Relaxed surfaces of CuInSe2 (I-42d)

Miller indices refer to the conventional cell with roughly a = 5.8 Å, c = 11.6 Å. A slab's termination, or an adsorbate's site, needn't be the most stable one. Unless it was free, the lattice is the bulk crystal's, which may come from another functional.

A (110) slab (7 Cu, 7 In and 14 Se atoms), relaxed in r2SCAN:
28
Lattice="7.1333 0 0 -2.4125 6.713 0 0 0 26.8922" pbc="T T F"
Se 3.645 2.718 7.058
Se -1.25 5.809 7.192
In 3.304 0.377 7.871
Cu 5.64 3.555 7.899
Cu 2.569 3.17 9.135
Se 0.16 2.568 9.26
In 4.7 6.663 9.343
Se 2.312 5.639 9.473
Se 3.548 2.389 11.256
In -1.139 3.34 11.404
Cu 1.187 6.669 11.359
Se -1.13 5.955 11.519
Se 2.448 5.936 13.309
In 2.417 3.317 13.446
Cu -2.392 6.699 13.446
Se -0.038 2.401 13.583
Se -1.266 5.762 15.374
Cu -1.154 3.341 15.533
In 1.193 6.656 15.488
Se 3.673 2.566 15.637
Se 0.196 2.63 17.419
In 0.04 0.036 17.549
Se 2.358 5.694 17.633
Cu 2.606 3.223 17.757
Cu 3.283 0.203 18.994
In 5.484 3.476 19.021
Se -1.169 5.925 19.701
Se 3.396 2.364 19.834

A (110) slab with In2Se4 beyond the crystal's formula (10 Cu, 12 In and 24 Se atoms), relaxed in r2SCAN:
46
Lattice="8.2067 0 0 0 11.6699 0 0 0 26.8922" pbc="T T F"
Se 6.014 1.553 7.233
Se 2.233 1.418 7.289
In 8.145 0.498 8.012
Cu 4.221 0.345 8.075
Se 8.139 4.301 9.209
Cu 6.165 2.845 9.269
In 2.233 3.051 9.342
Se 4.368 4.431 9.38
Se 0.362 10.01 9.378
Se 3.984 10.082 9.364
In 6.269 9.177 10.026
Se 2.186 7.241 11.222
Se 6.244 1.367 11.277
Cu 4.037 5.71 11.321
Cu 8.181 11.54 11.253
In 0.104 5.704 11.358
Se 1.854 1.451 11.485
In 3.994 11.668 11.462
Se 6.072 7.136 11.563
Se 3.984 4.302 13.3
Se 8.119 10.14 13.291
Cu 2.052 2.843 13.446
In 6.155 2.847 13.446
In 2.052 8.56 13.446
Cu 6.155 8.691 13.446
Se 0.119 4.302 13.592
Se 4.191 10.14 13.601
Se 6.238 7.136 15.329
Se 2.25 1.451 15.407
In 0.109 11.668 15.43
In 3.999 5.704 15.534
Se 6.066 1.367 15.615
Cu 0.066 5.71 15.571
Cu 4.129 11.54 15.639
Se 1.917 7.241 15.67
In 6.041 9.177 16.866
In 1.87 3.051 17.55
Se 7.942 4.431 17.513
Se 3.741 10.01 17.514
Se 0.119 10.082 17.528
Cu 6.145 2.845 17.623
Se 4.171 4.301 17.684
Cu 8.089 0.345 18.817
In 4.165 0.498 18.881
Se 1.87 1.418 19.603
Se 6.296 1.553 19.659

A (110) slab with Cu2Se4 beyond the crystal's formula (12 Cu, 10 In and 24 Se atoms), relaxed in r2SCAN:
46
Lattice="8.2067 0 0 0 11.6699 0 0 0 26.8922" pbc="T T F"
Se 1.82 1.388 7.369
Se 5.598 1.301 7.606
Cu 3.584 0.102 8.247
In 7.852 0.289 8.289
Se 7.956 4.334 9.253
Cu 5.983 2.878 9.356
In 2.024 3.043 9.424
Se 4.16 4.444 9.406
Se 4.329 9.949 9.441
Se 8.084 9.794 9.588
Cu 2.141 9.384 9.82
Se 2.153 7.306 11.209
Cu 0.015 11.532 11.236
Se 6.306 1.436 11.348
In 8.065 5.885 11.33
Cu 4.179 5.781 11.356
In 4.118 11.62 11.411
Se 1.91 1.402 11.534
Se 5.936 7.327 11.517
Se 3.937 4.409 13.335
Se 8.083 10.173 13.295
Cu 2.052 2.872 13.446
In 6.155 2.99 13.446
Cu 6.155 8.633 13.446
In 2.052 8.698 13.446
Se 0.167 4.409 13.557
Se 4.227 10.173 13.597
Se 2.193 1.402 15.358
Se 6.374 7.327 15.375
Se 6.004 1.436 15.544
Cu 8.131 5.781 15.536
In 8.192 11.62 15.481
In 4.245 5.885 15.562
Se 1.95 7.306 15.684
Cu 4.088 11.532 15.656
Cu 1.962 9.384 17.073
Se 4.226 9.794 17.305
Cu 6.327 2.878 17.536
In 2.079 3.043 17.468
Se 8.15 4.444 17.487
Se 7.981 9.949 17.451
Se 4.354 4.334 17.639
Cu 0.519 0.102 18.646
In 4.458 0.289 18.603
Se 6.712 1.301 19.287
Se 2.283 1.388 19.523

A (110) slab with In2Se8 beyond the crystal's formula (8 Cu, 10 In and 24 Se atoms), relaxed in r2SCAN:
42
Lattice="8.2067 0 0 0 11.6699 0 0 0 26.8922" pbc="T T F"
Se 2.438 1.174 7.41
Se 4.525 0.363 7.961
Se 8.195 4.365 9.144
Se 0.131 10.557 9.058
In 2.218 2.943 9.338
Se 4.281 4.471 9.374
Se 3.976 10.165 9.44
Cu 6.223 3.296 9.87
In 6.458 9.278 9.952
Se 2.21 7.384 11.193
Cu 8.188 11.54 11.185
Se 6.264 1.448 11.341
In 0.121 5.83 11.279
Cu 4 5.789 11.294
Se 1.844 1.496 11.548
Se 6.066 7.248 11.487
In 4.01 0.093 11.574
Se 8.094 10.183 13.237
Se 3.97 4.467 13.339
Cu 2.052 2.979 13.446
In 6.155 3.014 13.446
In 2.052 8.643 13.446
Cu 6.155 8.694 13.446
Se 0.133 4.467 13.553
Se 4.216 10.183 13.655
In 0.093 0.093 15.318
Se 2.26 1.496 15.344
Se 6.244 7.248 15.405
Se 6.046 1.448 15.551
Cu 0.103 5.789 15.599
In 3.983 5.83 15.613
Se 1.893 7.384 15.699
Cu 4.122 11.54 15.707
In 5.852 9.278 16.94
Cu 6.087 3.296 17.022
Se 8.029 4.471 17.518
Se 0.127 10.165 17.452
In 1.885 2.943 17.554
Se 4.115 4.365 17.748
Se 3.972 10.557 17.834
Se 7.785 0.363 18.931
Se 1.665 1.174 19.482

A (110) slab with In4Se8 beyond the crystal's formula (4 Cu, 8 In and 16 Se atoms), relaxed in r2SCAN:
28
Lattice="7.1333 0 0 -2.4125 6.713 0 0 0 28.9439" pbc="T T F"
Se -0.967 6.546 7.231
Se 4.932 2.677 7.737
In 3.51 0.643 8.422
Se -0.358 2.544 9.21
In 4.707 6.554 9.323
Se 2.393 5.434 9.499
Se 3.231 2.305 11.246
Cu 1.199 6.629 11.249
In 5.624 3.306 11.465
Se -1.193 5.906 11.549
Se 2.264 5.816 13.327
Cu 4.554 6.596 13.416
In 2.165 3.193 13.466
Se -0.298 2.302 13.561
Se -1.504 5.659 15.383
Cu 5.76 3.24 15.528
In 0.958 6.549 15.478
Se 3.47 2.46 15.617
Se 0.013 2.549 17.395
In 4.418 6.662 17.479
Cu 2.405 3.273 17.695
Se 2.025 5.662 17.698
Se 3.599 2.078 19.445
In 5.913 3.198 19.621
Se -1.565 5.901 19.734
In 2.304 4 20.522
Se 3.726 6.033 21.207
Se 0.239 3.189 21.713

A (110) slab with Se4 beyond the crystal's formula (6 Cu, 6 In and 16 Se atoms), relaxed in r2SCAN:
28
Lattice="7.1333 0 0 -2.4125 6.713 0 0 0 28.9439" pbc="T T F"
Se 0.384 2.636 7.317
Se 2.275 3.835 7.831
Se -1.437 6.141 9.108
In -1 3.657 9.292
Se 3.593 2.422 9.398
Cu 3.038 0.128 9.895
Cu 0.166 0.129 11.219
Se 2.424 6.16 11.279
Se -0.076 2.551 11.499
In 2.336 3.539 11.479
Se -1.311 5.951 13.281
Cu -1.179 3.537 13.408
In 3.554 0.162 13.472
Se 3.652 2.786 13.607
Se 0.085 2.786 15.337
In -0.013 0.162 15.472
Cu 2.387 3.537 15.536
Se 2.256 5.951 15.662
Se 3.491 2.551 17.445
In -1.231 3.539 17.465
Cu 3.733 0.129 17.725
Se -1.143 6.16 17.665
Cu 6.605 0.128 19.049
Se 0.026 2.422 19.546
In 2.567 3.657 19.652
Se 2.129 6.141 19.835
Se -1.292 3.835 21.113
Se 3.951 2.636 21.626

A (110) slab with In4Se4 beyond the crystal's formula (8 Cu, 12 In and 20 Se atoms), relaxed in r2SCAN:
40
Lattice="8.2067 0 0 0 11.6699 0 0 0 26.65" pbc="T T F"
In 3.797 3.605 8.118
Se 1.845 1.595 8.966
Se 5.878 7.234 9.012
Se 5.956 1.61 9.091
Se 2.107 7.171 9.161
Cu 4.071 5.893 9.682
In 8.008 6.239 9.847
In 3.831 0.412 9.892
Cu 6.346 8.509 10.997
Se 8.12 10.155 11.037
Cu 2.099 2.61 11.103
Se 3.977 4.21 11.341
In 2.044 8.714 11.268
In 6.223 2.817 11.359
Se 0.197 4.232 11.429
Se 4.302 10.044 11.369
Se 2.127 1.282 13.165
Se 6.296 7.282 13.156
Cu 0 5.758 13.325
In 4.103 5.904 13.325
In 0 11.376 13.325
Cu 4.103 11.511 13.325
Se 6.08 1.282 13.485
Se 1.911 7.282 13.494
Se 8.01 4.232 15.221
In 1.984 2.817 15.291
Se 4.23 4.21 15.309
Se 3.905 10.044 15.281
In 6.162 8.714 15.382
Cu 6.108 2.61 15.547
Se 0.087 10.155 15.613
Cu 1.86 8.509 15.653
In 4.376 0.412 16.758
In 0.198 6.239 16.803
Cu 4.136 5.893 16.968
Se 6.1 7.171 17.489
Se 2.251 1.61 17.559
Se 2.329 7.234 17.638
Se 6.361 1.595 17.684
In 4.409 3.605 18.532
